Relaxed structures: amorphous SiO2/HfO2 with an oxide layer of 75% Pm and 25% Sr

Each slab has the added oxide between SiO2 below and HfO2 above. Learned potentials melted, quenched and relaxed it. DFT then relaxed only its middle, for up to 12 steps.

A slab (Hf24O107Pm6Si24Sr2), relaxed in r2SCAN:
163
Lattice="10.5 0 0 0 10.5 0 0 0 29" pbc="T T F"
O 8.869 8.301 5.126
O 10.175 5.834 5.247
O 0.759 0.532 5.383
O 0.396 3.266 5.429
O 6.502 7.397 5.373
O 6.655 10.052 5.376
O 6.299 2.237 5.512
O 8.28 4 5.527
O 0.887 8.255 5.688
Si 10.03 7.358 5.814
Si 7.415 8.677 5.77
Si 9.808 4.388 5.921
O 5.803 4.938 5.925
Si 6.811 3.659 6.119
Si 0.844 1.93 6.234
Si 6.358 0.833 6.357
Si 0.954 9.727 6.369
Si 6.037 6.415 6.568
O 2.39 1.992 6.797
O 2.43 9.941 7.037
O 4.859 0.7 7.073
O 4.779 7.23 7.21
O 7.738 0.859 7.255
O 10.222 1.77 7.433
O 9.678 7.114 7.377
O 7.6 8.695 7.412
O 10.159 9.803 7.391
Si 3.263 0.778 7.507
O 9.866 4.404 7.536
O 6.827 3.411 7.715
O 7.197 6.24 7.727
Si 9.21 0.554 7.902
Si 8.287 7.394 8.145
O 2.878 5.903 8.277
O 4.265 3.652 8.534
Si 3.914 7.117 8.553
O 1.6 3.66 8.874
Si 5.83 3.448 8.973
Si 0.027 4.178 9.002
Si 2.964 4.458 9.028
O 2.989 8.362 9.029
O 3.249 1.03 9.091
O 8.913 0.394 9.485
O 0.277 5.684 9.571
O 5.972 2.061 9.744
O 8.684 7.334 9.706
O 4.901 6.895 9.839
O 6.11 4.643 10.05
O 9.785 3.264 10.06
Si 10.06 6.821 10.417
Si 2.204 8.497 10.436
O 0.63 8.061 10.502
O 3.446 4.794 10.599
Si 3.155 0.85 10.685
Si 4.946 5.531 10.745
O 7.104 9.277 10.841
O 2.075 10.117 10.819
Si 8.241 10.384 10.946
O 4.667 0.486 11.263
Si 5.882 1.686 11.322
O 2.448 2.055 11.491
O 7.388 1.172 11.678
O 2.92 7.912 11.723
Pm 0.074 2.033 11.766
O 9.606 10.28 11.831
O 9.732 6.245 11.894
Pm 5.324 8.637 12.13
O 5.278 2.83 12.262
O 5.077 5.873 12.277
O 1.003 4.232 12.686
Pm 3.34 3.766 12.933
Pm 1.145 9.195 13.041
Si 0.003 5.442 13.138
O 3.382 9.95 13.609
O 6.705 8.143 13.65
O 0.374 0.955 13.812
Sr 6.909 5.75 13.763
O 9.261 4.725 13.945
O 0.665 6.653 13.992
O 5.551 0.748 14.624
Si 3.923 0.454 14.735
O 3.181 1.944 14.753
O 6.951 3.703 15.205
O 0.639 9.175 15.157
O 5.124 6.564 15.29
O 3.214 4.606 15.378
Hf 10.21 0.422 15.562
O 8.659 1.81 15.72
Hf 8.953 3.941 15.807
Hf 6.578 1.902 15.873
Sr 6.481 8.584 15.892
Si 3.922 5.922 16.073
O 0.459 3.846 16.161
Pm 0.317 7.258 16.19
O 3.836 10.192 16.214
Hf 2.209 2.972 16.294
O 8.804 5.93 16.496
O 2.768 7.044 16.524
O 1.139 1.238 16.654
O 9.043 9.505 16.69
O 5.105 2.334 17.237
O 6.76 0.287 17.336
O 4.556 5.351 17.536
Hf 3.24 8.857 17.554
O 8.031 3.792 17.746
O 1.263 9.006 17.924
O 5.04 8.132 18.004
O 2.767 2.809 18.221
Hf 8.491 5.857 18.5
O 10.39 6.655 18.54
O 7.842 7.76 18.542
Hf 8.343 9.694 18.526
Hf 5.345 0.695 18.73
Hf 4.663 3.709 18.749
Pm 1.206 0.944 18.85
O 9.339 1.324 18.763
O 3.412 10.435 19.068
Hf 4.65 6.61 19.269
Hf 8.28 2.804 19.439
O 2.907 7.675 19.431
O 6.196 2.413 19.507
O 6.274 5.173 19.553
Hf 0.927 7.884 19.581
O 9.529 4.448 19.694
O 3.384 4.967 19.729
O 10.089 9.527 19.734
O 6.622 10.091 19.723
O 1.225 1.028 21.307
O 4.729 1.024 21.306
O 8.233 1.027 21.31
O 1.229 6.279 21.319
O 4.731 6.274 21.315
O 8.236 6.276 21.314
O 4.728 3.747 21.504
O 1.232 3.752 21.515
O 8.234 3.75 21.509
O 1.233 8.999 21.506
O 4.734 8.997 21.501
O 8.237 8.999 21.504
Hf 2.982 4.865 21.802
Hf 6.481 4.865 21.796
Hf 9.983 4.868 21.803
Hf 2.983 10.114 21.786
Hf 6.485 10.114 21.79
Hf 9.984 10.118 21.793
Hf 1.23 2.276 22.897
Hf 4.729 2.276 22.892
Hf 8.231 2.279 22.896
Hf 1.234 7.532 22.901
Hf 4.734 7.53 22.896
Hf 8.236 7.53 22.897
O 2.979 0.983 23.257
O 6.48 0.983 23.262
O 9.981 0.986 23.267
O 2.983 3.425 23.329
O 6.478 3.425 23.319
O 9.98 3.427 23.329
O 2.983 6.237 23.273
O 6.486 6.234 23.267
O 9.982 6.238 23.277
O 2.986 8.68 23.32
O 6.484 8.677 23.318
O 9.984 8.681 23.324

A slab (Hf24O107Pm6Si24Sr2), relaxed in r2SCAN:
163
Lattice="10.5 0 0 0 10.5 0 0 0 29" pbc="T T F"
O 4.819 0.511 5.173
O 2.461 5.691 5.336
O 5.513 8.206 5.324
O 1.726 8.403 5.439
O 7.354 10.024 5.44
O 10.147 10.12 5.413
O 2.208 0.648 5.501
O 3.628 3.132 5.527
O 5.112 5.533 5.513
O 7.657 6.452 5.478
O 10.402 6.494 5.706
Si 3.611 1.467 5.849
Si 5.764 9.775 5.768
Si 3.704 4.766 5.939
Si 6.106 6.777 5.916
Si 1.202 9.896 5.919
Si 1.471 6.856 5.974
Si 8.765 9.824 6.257
Si 8.962 6.721 6.448
O 8.879 8.307 6.853
O 8.666 0.412 7.447
O 3.866 1.414 7.45
O 5.441 9.821 7.375
O 6.324 6.992 7.522
O 1.096 9.805 7.523
O 8.414 3.063 7.595
O 3.632 4.993 7.56
O 1.766 6.825 7.583
O 8.94 5.704 7.728
Si 7.987 1.631 8.244
Si 5.03 0.634 8.266
O 6.371 1.542 8.317
Si 3.048 6.274 8.404
Si 8.961 4.293 8.525
O 4.09 7.516 8.603
O 0.95 1.409 8.928
O 0.04 3.918 8.885
Si 5.63 7.085 8.949
Si 0.939 10.296 9.013
O 5.452 5.594 9.586
O 4.593 0.218 9.739
O 8.906 1.798 9.65
Si 10.483 2.426 9.703
O 10.149 9.576 9.724
O 8.178 4.602 9.935
O 2.781 5.533 9.855
O 6.459 7.994 9.967
O 1.977 9.622 10.091
Si 4.226 5.231 10.589
O 0.759 7.202 10.761
Si 0.709 8.771 10.77
O 4.312 3.666 10.919
O 0.388 2.593 11.233
Si 4.93 10.47 11.322
Si 6.995 8.538 11.405
O 6.589 10.133 11.39
Si 7.728 4.442 11.516
O 6.833 3.037 11.56
Pm 0.696 5.121 11.619
O 8.559 8.18 11.583
O 4.271 6.212 11.845
O 4.8 1.417 12.047
Si 5.25 2.943 12.035
O 4.065 9.464 12.146
O 6.718 5.495 12.21
O 0.328 9.363 12.259
Sr 8.638 1.299 12.409
O 9.082 4.362 12.377
O 6.21 7.913 12.668
Si 5.536 6.45 12.878
Si 9.503 8.576 12.895
O 1.96 4.184 13.186
Pm 1.744 1.832 13.313
O 4.95 3.548 13.478
O 10.07 7.152 13.525
O 8.682 9.668 13.68
O 7.722 2.352 14.314
O 4.872 6.403 14.299
O 2.151 7.248 14.343
Pm 3.71 9.028 14.396
O 2.76 0.48 14.552
O 0.083 2.155 14.731
Si 0.621 7.126 14.84
Pm 9.248 4.099 14.938
Pm 3.043 5.158 14.969
Hf 6.113 3.227 15.139
O 0.533 5.619 15.453
O 7.227 4.831 15.631
Sr 7.399 10.399 15.563
O 0.21 8.401 15.672
O 5.343 8.939 15.974
O 5.645 1.556 16.058
O 4.721 4.315 16.202
Pm 0.377 1.613 17.035
O 9.71 3.721 17.213
O 9.361 10.199 17.242
O 1.906 3.615 17.348
O 7.113 3.247 17.546
Hf 6.055 5.123 17.533
O 1.825 6.932 17.511
O 7.11 6.944 17.523
O 1.609 10.197 17.488
O 9.76 6.826 17.64
Hf 0.239 8.654 17.694
Hf 0.519 5.221 17.825
Hf 5.725 8.427 17.834
O 6.66 10.374 17.895
Hf 5.743 1.799 18.037
O 4.638 6.543 18.077
O 3.878 1.35 18.482
O 4.831 3.69 18.701
O 4.069 8.885 18.906
O 9.457 1.643 18.969
Hf 2.951 3.249 19.038
Hf 8.494 3.403 19.076
Hf 8.391 6.876 19.142
Hf 2.994 7.049 19.089
Hf 2.696 10.381 19.119
Hf 8.325 10.405 19.088
O 9.458 8.703 19.319
O 9.692 5.061 19.407
O 7.081 5.139 19.462
O 1.983 5.151 19.482
O 1.675 1.663 19.585
O 6.954 8.516 19.606
O 1.609 8.582 19.57
O 7.003 1.68 19.655
O 2.913 3.371 21.226
O 8.166 3.371 21.244
O 2.909 6.869 21.225
O 8.161 6.875 21.243
O 2.915 10.384 21.227
O 8.17 10.381 21.244
O 0.384 3.371 21.43
O 5.64 3.373 21.436
O 0.381 6.87 21.426
O 5.635 6.875 21.43
O 0.387 10.373 21.431
O 5.641 10.376 21.435
Hf 1.501 1.623 21.712
Hf 6.755 1.624 21.729
Hf 1.497 5.121 21.709
Hf 6.751 5.124 21.726
Hf 1.496 8.622 21.708
Hf 6.75 8.624 21.727
Hf 4.16 3.372 22.816
Hf 9.418 3.369 22.826
Hf 4.159 6.872 22.814
Hf 9.415 6.869 22.825
Hf 4.163 10.376 22.814
Hf 9.42 10.371 22.827
O 0.067 1.62 23.247
O 2.87 1.628 23.187
O 5.31 1.623 23.248
O 8.124 1.623 23.205
O 0.063 5.12 23.244
O 2.866 5.124 23.183
O 5.306 5.126 23.244
O 8.12 5.122 23.2
O 0.063 8.617 23.242
O 2.867 8.625 23.177
O 5.306 8.623 23.245
O 8.121 8.624 23.2

A slab (Hf24O107Pm6Si24Sr2), relaxed in r2SCAN:
163
Lattice="10.5 0 0 0 10.5 0 0 0 29" pbc="T T F"
O 3.032 5.545 5.041
O 3.666 2.724 5.118
O 1.016 7.548 5.076
O 8.821 7.913 5.342
O 10.329 9.98 5.266
O 4.324 0.111 5.502
O 6.169 8.656 5.466
O 1.853 0.997 5.649
O 6.963 6.157 5.706
Si 2.386 6.914 5.723
O 3.54 8.05 5.704
Si 10.304 8.427 5.744
O 9.912 2.078 5.762
Si 3.625 4.202 5.807
Si 3.38 1.358 5.969
Si 7.364 7.682 6.01
Si 4.714 9.126 6.047
Si 0.332 0.782 6.085
O 7.902 3.769 6.194
O 5.187 4.408 6.175
O 10.488 4.592 6.486
Si 9.413 3.357 6.63
Si 6.7 4.818 6.552
O 2.556 3.998 7.031
O 1.871 6.428 7.207
Si 1.29 4.928 7.443
O 10.494 8.426 7.375
O 3.558 1.579 7.576
O 7.48 7.823 7.609
O 4.841 9.188 7.648
O 0.295 0.471 7.688
O 9.469 2.91 8.19
O 6.757 5.049 8.163
Si 10.331 9.633 8.464
O 4.723 3.605 8.79
O 0.539 4.898 8.881
Si 4.2 2.089 8.962
O 8.791 9.68 8.967
Si 7.702 8.469 9.059
Si 4.996 9.712 9.176
O 5.195 0.851 9.33
Si 5.54 4.966 9.256
O 4.638 6.274 9.305
Si 10.107 3.69 9.473
O 6.389 9.104 9.729
O 0.869 9.4 9.668
O 8.213 7.288 10.031
O 3.745 9.199 10.033
O 3.066 2.018 10.197
O 2.611 4.666 10.221
Pm 2.757 6.867 10.301
O 0.633 2.819 10.445
O 8.899 4.187 10.359
O 6.255 4.656 10.672
Si 2.199 3.301 10.837
Pm 2.132 10.268 11.24
Si 7.664 4.397 11.413
Si 8.728 7.111 11.543
O 10.37 7.278 11.622
O 8.098 5.779 12.177
O 7.536 3.115 12.327
O 2.422 8.264 12.265
O 2.455 3.268 12.445
O 0.168 10.009 12.447
O 8.511 8.438 12.518
Pm 9.13 1.434 12.634
O 3.129 5.86 12.629
Si 10.22 8.494 12.802
Si 3.256 7.399 13.379
Si 2.816 4.49 13.524
O 4.768 7.845 13.453
O 7.725 0.673 13.907
O 10.163 2.879 13.855
Pm 6.513 9.245 14.063
O 0.093 7.89 14.201
Sr 6.063 2.672 14.291
O 4.904 0.503 14.385
O 1.442 4.798 14.373
O 3.931 4.106 14.595
Si 0.189 3.878 14.943
O 2.693 7.107 14.861
O 7.085 7.276 14.938
O 9.783 5.154 15.413
O 6.826 4.544 15.796
Sr 4.92 6.336 15.817
Hf 0.812 6.842 15.767
Si 4.755 0.347 15.997
Hf 8.072 6.136 16.097
O 0.666 3.156 16.325
O 5.893 9.625 16.299
O 3.26 10.405 16.422
O 5.077 1.869 16.664
O 9.583 7.517 16.717
O 1.427 8.339 16.826
Pm 2.962 3.214 17.249
O 1.037 5.51 17.67
O 6.987 6.951 17.662
Pm 6.587 3.543 17.867
O 4.564 4.748 17.87
O 8.442 4.989 17.966
Hf 2.873 9.198 18.037
Hf 10.118 3.803 18.063
O 1.096 10.479 18.074
O 4.239 7.561 18.153
Hf 10.256 8.828 18.16
O 8.253 9.725 18.185
O 8.798 2.283 18.316
Hf 6.353 8.813 18.32
O 4.751 10.03 18.409
O 1.041 2.891 19.008
O 3.309 2.044 19.082
O 1.518 8.08 19.238
Hf 8.179 0.778 19.54
O 6.458 2.001 19.513
Hf 4.732 6.07 19.47
O 9.63 7.438 19.489
Hf 1.069 6.218 19.61
Hf 8.001 6.257 19.562
Hf 4.804 0.955 19.716
Hf 1.379 1.064 19.666
O 6.348 7.466 19.923
O 6.416 4.872 19.963
O 9.952 4.896 20.02
O 2.901 5.357 20.054
O 6.546 10.077 20.11
O 2.913 10.221 20.098
O 10.012 10.48 20.077
O 1.182 0.883 21.738
O 4.689 0.885 21.733
O 8.192 0.879 21.742
O 1.178 6.13 21.739
O 4.688 6.13 21.735
O 8.184 6.129 21.738
O 1.182 3.606 21.927
O 4.685 3.608 21.928
O 8.183 3.601 21.928
O 1.187 8.858 21.93
O 4.69 8.86 21.918
O 8.193 8.855 21.93
Hf 2.933 4.726 22.22
Hf 6.436 4.726 22.222
Hf 9.932 4.724 22.22
Hf 2.939 9.977 22.216
Hf 6.443 9.977 22.217
Hf 9.939 9.978 22.228
Hf 1.185 2.141 23.319
Hf 4.687 2.143 23.317
Hf 8.185 2.141 23.323
Hf 1.183 7.392 23.319
Hf 4.686 7.395 23.312
Hf 8.185 7.39 23.32
O 2.941 0.853 23.684
O 6.437 0.854 23.686
O 9.94 0.852 23.699
O 2.934 3.294 23.747
O 9.933 3.293 23.748
O 2.934 6.105 23.684
O 6.437 6.104 23.691
O 9.934 6.101 23.691
O 2.94 8.544 23.741
O 6.434 8.545 23.742
O 6.434 3.295 23.752
O 9.936 8.543 23.755

A slab (Hf24O107Pm6Si24Sr2), relaxed in r2SCAN:
163
Lattice="10.5 0 0 0 10.5 0 0 0 29" pbc="T T F"
O 9.397 2.346 5.12
O 8.346 4.826 5.127
O 0.727 4.237 5.153
Si 9.644 3.925 5.521
O 1.41 1.772 5.589
O 10.32 10.194 5.61
O 6.551 6.678 5.733
O 3.377 3.662 5.797
Si 10.37 1.303 5.906
Si 1.814 3.294 6
O 2.364 9.515 6.114
Si 7.235 5.285 6.243
O 4.699 8.564 6.338
O 6.019 4.172 6.388
Si 0.819 9.331 6.565
O 4.219 6.012 6.658
Si 5.361 7.169 6.725
Si 4.443 4.417 6.781
O 0.429 7.787 6.894
O 9.6 4.135 7.108
Si 3.451 9.07 7.243
O 9.992 1.498 7.487
O 1.483 3.366 7.598
O 7.773 5.666 7.753
O 2.749 7.837 8.08
O 0.869 9.965 8.065
Si 0.24 4.218 8.227
Si 1.226 7.245 8.242
O 4.053 10.207 8.245
O 4.112 3.984 8.305
O 0.948 5.666 8.338
O 5.928 7.349 8.253
Si 10.428 0.563 8.74
Si 7.313 6.702 8.863
O 8.316 7.936 8.968
O 0.421 7.863 9.545
O 9.899 4.137 9.613
O 9.375 10.16 9.553
Si 4.479 0.108 9.746
O 5.797 1.063 9.706
O 0.682 1.497 9.8
O 7.553 3.138 9.924
Si 3.804 4.119 9.895
Si 9.489 8.557 9.863
O 2.396 3.393 10.238
O 7.523 5.772 10.21
O 3.22 0.926 10.302
Si 8.503 4.372 10.446
Si 6.27 2.377 10.543
Si 1.998 1.894 10.63
O 3.636 5.576 10.565
O 5.026 3.398 10.657
O 4.702 9.346 10.742
O 9.111 8.378 11.439
O 8.827 4.487 12.004
O 6.641 1.994 12.053
Si 3.137 5.964 12.099
O 3.134 7.592 12.073
O 0.657 9.822 12.15
O 1.732 1.717 12.225
Si 4.15 8.845 12.202
O 8.712 0.354 12.438
Si 9.599 9.481 12.54
O 1.773 5.367 12.625
Si 1.761 0.223 12.934
O 3.229 10.034 12.853
Si 7.508 1.189 13.143
O 4.385 5.501 13.11
Sr 7.092 6.052 13.068
O 5.364 8.397 13.154
Pm 10.447 4.612 13.788
O 6.431 0.3 13.957
O 9.432 8.927 14.014
O 8.103 2.165 14.267
O 1.354 0.47 14.453
O 4.003 3.186 14.536
Si 4.521 4.721 14.557
O 6.124 4.531 14.811
O 8.784 5.555 14.841
Hf 6.123 9.01 14.999
O 7.011 7.318 15.214
Sr 9.635 0.668 15.392
Pm 5.955 2.164 15.559
O 0.831 6.167 15.561
Pm 2.402 2.096 15.672
O 3.807 5.562 15.736
O 0.413 3.416 15.751
Pm 9.312 7.61 15.825
Pm 2.553 7.654 16.046
O 4.214 0.878 16.093
O 4.576 8.855 16.178
O 7.665 9.847 16.184
O 0.571 8.981 16.636
Pm 7.344 5.306 16.701
Hf 0.766 4.804 17.181
O 5.659 3.644 17.395
O 2.589 3.571 17.496
O 6.141 1.06 17.733
O 9.618 5.935 17.677
O 5.565 6.28 17.673
O 2.208 0.896 17.773
O 9.52 0.935 17.78
O 2.336 6.128 17.789
Hf 4.221 10.344 17.776
Hf 4.129 4.897 17.988
O 7.745 7.769 17.971
O 2.865 8.812 18.185
Hf 7.586 9.985 18.153
Hf 0.623 10.012 18.367
O 0.468 3.41 18.831
O 5.748 9.227 18.825
O 7.813 3.385 18.871
O 9.251 9.287 19.014
Hf 6.034 2.428 19.209
Hf 9.385 2.247 19.326
Hf 2.396 2.331 19.256
Hf 6.09 7.311 19.26
Hf 9.448 7.26 19.344
O 4.185 3.535 19.511
Hf 2.301 7.314 19.457
O 4.115 0.976 19.605
O 0.798 8.567 19.714
O 7.642 0.945 19.824
O 4.189 6.343 19.772
O 0.735 1.026 19.874
O 0.677 6.105 19.861
O 7.721 6.266 19.919
O 2.446 2.148 21.467
O 5.946 2.15 21.468
O 9.44 2.152 21.47
O 2.445 7.4 21.48
O 5.946 7.402 21.481
O 9.438 7.403 21.482
O 2.448 4.875 21.671
O 5.949 4.875 21.673
O 9.448 4.877 21.675
O 2.447 10.121 21.665
O 5.948 10.122 21.668
O 9.447 10.123 21.668
Hf 0.697 0.737 21.951
Hf 4.199 0.736 21.951
Hf 7.696 0.74 21.953
Hf 0.697 5.989 21.965
Hf 4.199 5.988 21.964
Hf 7.697 5.992 21.968
Hf 2.448 3.399 23.054
Hf 5.949 3.399 23.056
Hf 9.447 3.401 23.057
Hf 2.447 8.655 23.06
Hf 5.947 8.654 23.062
Hf 9.446 8.656 23.063
O 0.696 2.107 23.422
O 4.197 2.106 23.423
O 7.696 2.107 23.428
O 0.694 7.36 23.435
O 4.196 7.359 23.436
O 7.694 7.36 23.443
O 0.701 4.547 23.488
O 4.198 4.546 23.486
O 7.699 4.548 23.489
O 0.698 9.802 23.482
O 4.196 9.802 23.483
O 7.697 9.803 23.485

A slab (Hf24O107Pm6Si24Sr2), relaxed in r2SCAN:
163
Lattice="10.5 0 0 0 10.5 0 0 0 29" pbc="T T F"
O 9.19 0.723 5.037
O 6.332 1.3 5.016
O 3.861 0.31 5.179
O 1.359 10.039 5.262
O 3.289 8.157 5.443
O 3.444 5.372 5.595
Si 7.74 1.018 5.79
Si 2.856 9.693 5.825
Si 10.483 0.13 5.908
Si 4.929 1.329 5.87
O 4.402 2.863 5.95
Si 3.821 6.833 6.222
O 5.456 6.79 6.239
Si 3.469 4.04 6.545
O 7.414 4.981 6.509
O 1.947 3.514 6.595
O 8.003 7.577 6.605
O 7.447 10.14 6.572
O 9.841 3.925 6.743
O 0.426 1.409 6.778
O 7.867 2.301 6.777
O 9.927 9.384 6.781
Si 6.879 6.454 6.934
Si 0.567 2.962 7.169
Si 8.284 3.799 7.204
Si 8.409 9.022 7.21
O 5.157 0.792 7.403
O 3.045 9.826 7.455
O 3.082 6.84 7.7
O 3.98 4.497 8.05
O 5.314 8.679 8.223
Si 4.472 10.071 8.229
O 6.716 6.516 8.553
O 0.556 2.949 8.787
O 8.104 3.951 8.796
O 8.279 9.181 8.802
Si 3.373 5.774 8.857
Si 5.686 7.467 9.302
O 1.998 5.334 9.5
O 4.431 6.567 9.831
O 3.957 10.286 9.77
Si 0.966 4.138 9.891
O 10.091 4.973 10.144
Si 8.654 4.239 10.328
Si 7.911 9.094 10.356
O 6.598 8.012 10.531
O 1.396 9.414 10.594
O 9.28 8.492 11.015
Si 2.918 9.882 10.973
O 7.199 10.284 11.136
O 1.596 3.438 11.165
O 7.659 5.222 11.201
O 8.893 2.929 11.258
Si 0.097 9.276 11.61
O 2.713 0.78 11.829
O 9.998 0.22 12.041
O 3.614 8.811 11.967
Sr 7.125 1.841 12.52
Pm 0.321 2.312 12.484
O 4.853 2.426 12.619
Pm 5.949 8.816 12.705
Si 7.645 5.527 12.816
Si 3.653 1.458 12.967
O 0.546 8.551 12.995
O 9.22 5.324 13.338
O 7.226 7.035 13.281
O 6.673 4.522 13.645
O 4.262 0.151 13.858
O 2.663 2.392 13.85
Pm 2.575 7.989 13.943
O 7.136 10.197 13.851
O 3.977 6.387 13.988
Pm 4.345 4.235 14.333
Pm 9.263 10.005 14.26
O 0.435 0.933 14.459
O 0.331 3.644 14.545
Si 10.05 5.04 14.702
O 0.555 6.379 15.062
Si 4.493 0.207 15.51
O 8.428 1.501 15.537
Hf 1.554 2.021 15.568
Sr 6.912 6.188 15.741
O 5.662 1.307 15.882
O 3.006 0.66 15.983
O 9.09 5.08 15.993
O 9.493 8.475 15.992
O 5.051 9.259 15.985
O 2.506 3.731 16.181
Si 0.32 7.54 16.189
O 1.744 8.334 16.224
O 5.33 4.459 16.353
Si 7.191 1.226 16.466
O 7.397 10.323 17.38
O 0.707 2.155 17.663
O 7.183 2.334 17.759
O 0.016 7.27 17.786
Pm 9.242 3.847 17.898
O 7.325 7.788 17.916
O 7.298 5.044 18.001
O 4.03 7.715 17.954
Hf 5.617 9.078 18.049
O 0.425 9.926 18.044
O 4.056 2.421 18.104
Hf 2.312 3.587 18.113
Hf 9.071 9.011 18.114
O 3.888 10.188 18.134
Hf 5.536 3.948 18.218
Hf 2.288 9.028 18.2
O 0.827 4.845 18.582
O 3.65 4.962 18.586
Hf 0.429 1.051 19.439
O 5.834 0.024 19.538
O 9.018 0.008 19.498
Hf 7.389 6.405 19.499
Hf 3.959 1.126 19.568
Hf 7.419 1.28 19.572
Hf 0.218 6.391 19.606
Hf 4.082 6.588 19.581
O 9.082 5.313 19.778
O 5.695 5.35 19.831
O 2.117 7.594 19.813
O 2.14 10.457 19.777
O 9.205 2.474 19.906
O 9.171 7.881 19.898
O 2.141 2.501 19.967
O 5.75 2.57 20.026
O 5.688 7.894 19.956
O 0.425 1.421 21.641
O 3.922 1.422 21.643
O 7.424 1.421 21.642
O 0.426 6.672 21.645
O 3.923 6.671 21.646
O 7.421 6.673 21.646
O 0.422 3.943 21.834
O 3.923 3.943 21.838
O 7.424 3.943 21.837
O 0.423 9.193 21.836
O 3.926 9.195 21.835
O 7.422 9.193 21.839
Hf 2.172 2.825 22.127
Hf 5.673 2.826 22.127
Hf 9.173 2.825 22.126
Hf 2.174 8.075 22.129
Hf 5.672 8.074 22.132
Hf 9.173 8.075 22.131
Hf 0.424 0.16 23.223
Hf 3.925 0.16 23.224
Hf 7.424 0.158 23.225
Hf 0.424 5.408 23.224
Hf 3.922 5.409 23.227
Hf 7.423 5.409 23.225
O 2.172 1.449 23.599
O 5.674 1.443 23.594
O 9.173 1.445 23.595
O 2.173 6.699 23.602
O 5.67 6.694 23.602
O 9.173 6.696 23.599
O 2.17 4.258 23.653
O 5.674 4.254 23.656
O 9.174 4.256 23.654
O 2.174 9.509 23.652
O 5.672 9.503 23.661
O 9.174 9.505 23.657

A slab (Hf24O107Pm6Si24Sr2), relaxed in r2SCAN:
163
Lattice="10.5 0 0 0 10.5 0 0 0 29" pbc="T T F"
O 3.067 4.83 5.156
O 4.667 7.1 5.224
O 5.625 4.54 5.276
O 2.52 8.545 5.351
O 5.421 1.825 5.537
O 1.335 2.779 5.566
O 0.708 10.421 5.609
Si 4.436 5.567 5.67
O 0.04 7.7 5.686
O 4.965 9.688 5.669
O 9.241 5.176 5.797
O 7.597 3.036 6.035
Si 4.02 8.399 5.96
O 3.071 0.876 6.057
Si 5.995 3.208 6.141
Si 1.106 8.886 6.069
Si 1.522 1.25 6.171
Si 2.011 4.146 6.198
Si 4.64 0.647 6.303
Si 10.241 6.297 6.464
O 1.077 5.396 6.652
Si 8.636 4.002 6.766
O 4.352 5.691 7.291
O 9.753 3.099 7.507
O 2.792 3.655 7.551
O 3.855 8.33 7.59
O 1.115 1.322 7.716
O 5.402 3.393 7.665
O 1.316 8.785 7.695
O 5.012 0.699 7.887
O 7.817 4.798 7.922
O 9.558 6.74 7.883
Si 4.153 4.334 8.15
Si 10.461 2.067 8.525
O 9.083 1.025 8.62
Si 2.661 8.774 8.613
Si 8.626 5.834 8.852
Si 4.841 0.496 9.441
O 7.469 6.777 9.453
O 3.524 9.939 9.529
O 8.282 9.266 9.62
Si 8.089 0.364 9.726
O 2.253 7.684 9.691
O 4.082 4.255 9.757
O 6.433 0.476 9.853
O 0.198 2.468 10.043
O 9.49 5.372 10.185
O 4.255 1.643 10.439
Si 7.737 8.005 10.462
Si 3.862 3.185 10.981
O 8.656 0.975 11.127
O 6.317 8.294 11.171
Si 2.382 7.486 11.301
O 9.089 7.679 11.405
Si 10.06 1.826 11.453
Si 9.98 6.256 11.522
O 3.881 6.861 11.492
O 1.103 6.463 11.577
O 2.455 2.952 11.652
O 0.626 0.742 12.005
Si 5.397 7.208 12.068
O 2.127 8.85 12.093
O 4.934 3.481 12.185
O 6.33 5.943 12.266
Pm 2.802 0.518 12.444
O 9.646 2.976 12.466
Pm 7.652 4.248 12.851
O 9.589 5.607 12.921
O 5.082 8.139 13.343
Pm 10.288 9.343 13.28
Sr 1.145 4.032 13.575
Si 4.519 3.398 13.82
O 3.59 2.069 14.029
O 8.924 0.2 14.358
O 6.02 3.242 14.424
O 3.681 4.685 14.352
O 4.069 10.076 14.526
O 0.221 7.667 14.671
Si 4.192 8.456 14.659
O 1.345 10.19 14.781
O 8.16 4.755 14.867
O 2.869 7.576 14.901
Sr 6.504 0.628 14.97
O 1.09 2.177 15.49
Hf 9.514 6.261 15.522
O 7.793 7.404 15.65
Hf 2.838 0.965 15.821
O 0.443 4.751 15.784
O 5.113 7.75 15.844
Hf 9.85 1.109 15.905
O 8.026 2.1 16.135
Hf 3.745 5.808 16.111
Hf 7.126 3.879 16.308
Hf 1.29 8.504 16.377
O 4.686 1.691 16.478
Si 6.626 8.024 16.536
O 5.523 5.239 16.718
O 6.668 9.621 16.773
O 10.383 7.208 17.043
O 2.836 9.847 16.976
O 10.281 10.018 17.013
Hf 1.052 3.521 17.282
O 3.084 4.192 17.269
O 2.649 6.961 17.329
O 8.205 4.968 17.497
O 2.431 1.752 17.78
O 10.076 2.033 17.811
O 6.495 7.414 18.048
Hf 4.328 2.636 18.121
O 6.172 3.491 18.457
O 0.155 4.467 18.672
O 1.363 8.823 18.749
Hf 6.271 5.548 18.852
Hf 2.711 10.422 19.035
Pm 9.78 6.851 19.081
Pm 6.416 9.629 19.148
Hf 9.841 10.442 19.069
O 8.648 8.879 19.163
Hf 2.866 7.302 19.288
O 4.093 8.926 19.315
Pm 8.912 3.394 19.428
O 4.45 1.118 19.485
O 8.212 1.002 19.7
O 4.525 6.101 19.676
O 1.038 0.757 19.848
O 7.949 5.763 19.88
O 1.258 6.392 19.922
O 2.808 4.768 21.446
O 6.308 4.769 21.444
O 9.811 4.77 21.444
O 2.808 10.018 21.444
O 6.309 10.019 21.441
O 9.809 10.02 21.442
O 2.81 2.046 21.638
O 6.309 2.045 21.637
O 9.811 2.047 21.637
O 2.809 7.294 21.641
O 6.31 7.295 21.637
O 9.81 7.296 21.638
Hf 1.059 0.933 21.927
Hf 4.559 0.932 21.926
Hf 8.06 0.933 21.926
Hf 1.059 6.182 21.929
Hf 4.559 6.182 21.929
Hf 8.06 6.182 21.928
Hf 2.81 3.517 23.028
Hf 6.31 3.517 23.027
Hf 9.81 3.518 23.027
Hf 2.811 8.768 23.028
Hf 6.31 8.768 23.025
Hf 9.81 8.769 23.027
O 1.057 4.813 23.404
O 4.559 4.814 23.403
O 8.059 4.811 23.4
O 1.057 10.063 23.401
O 4.56 10.063 23.4
O 8.058 10.062 23.398
O 1.061 2.37 23.452
O 4.56 2.372 23.451
O 8.059 2.37 23.451
O 1.06 7.621 23.453
O 4.561 7.623 23.451
O 8.06 7.621 23.452
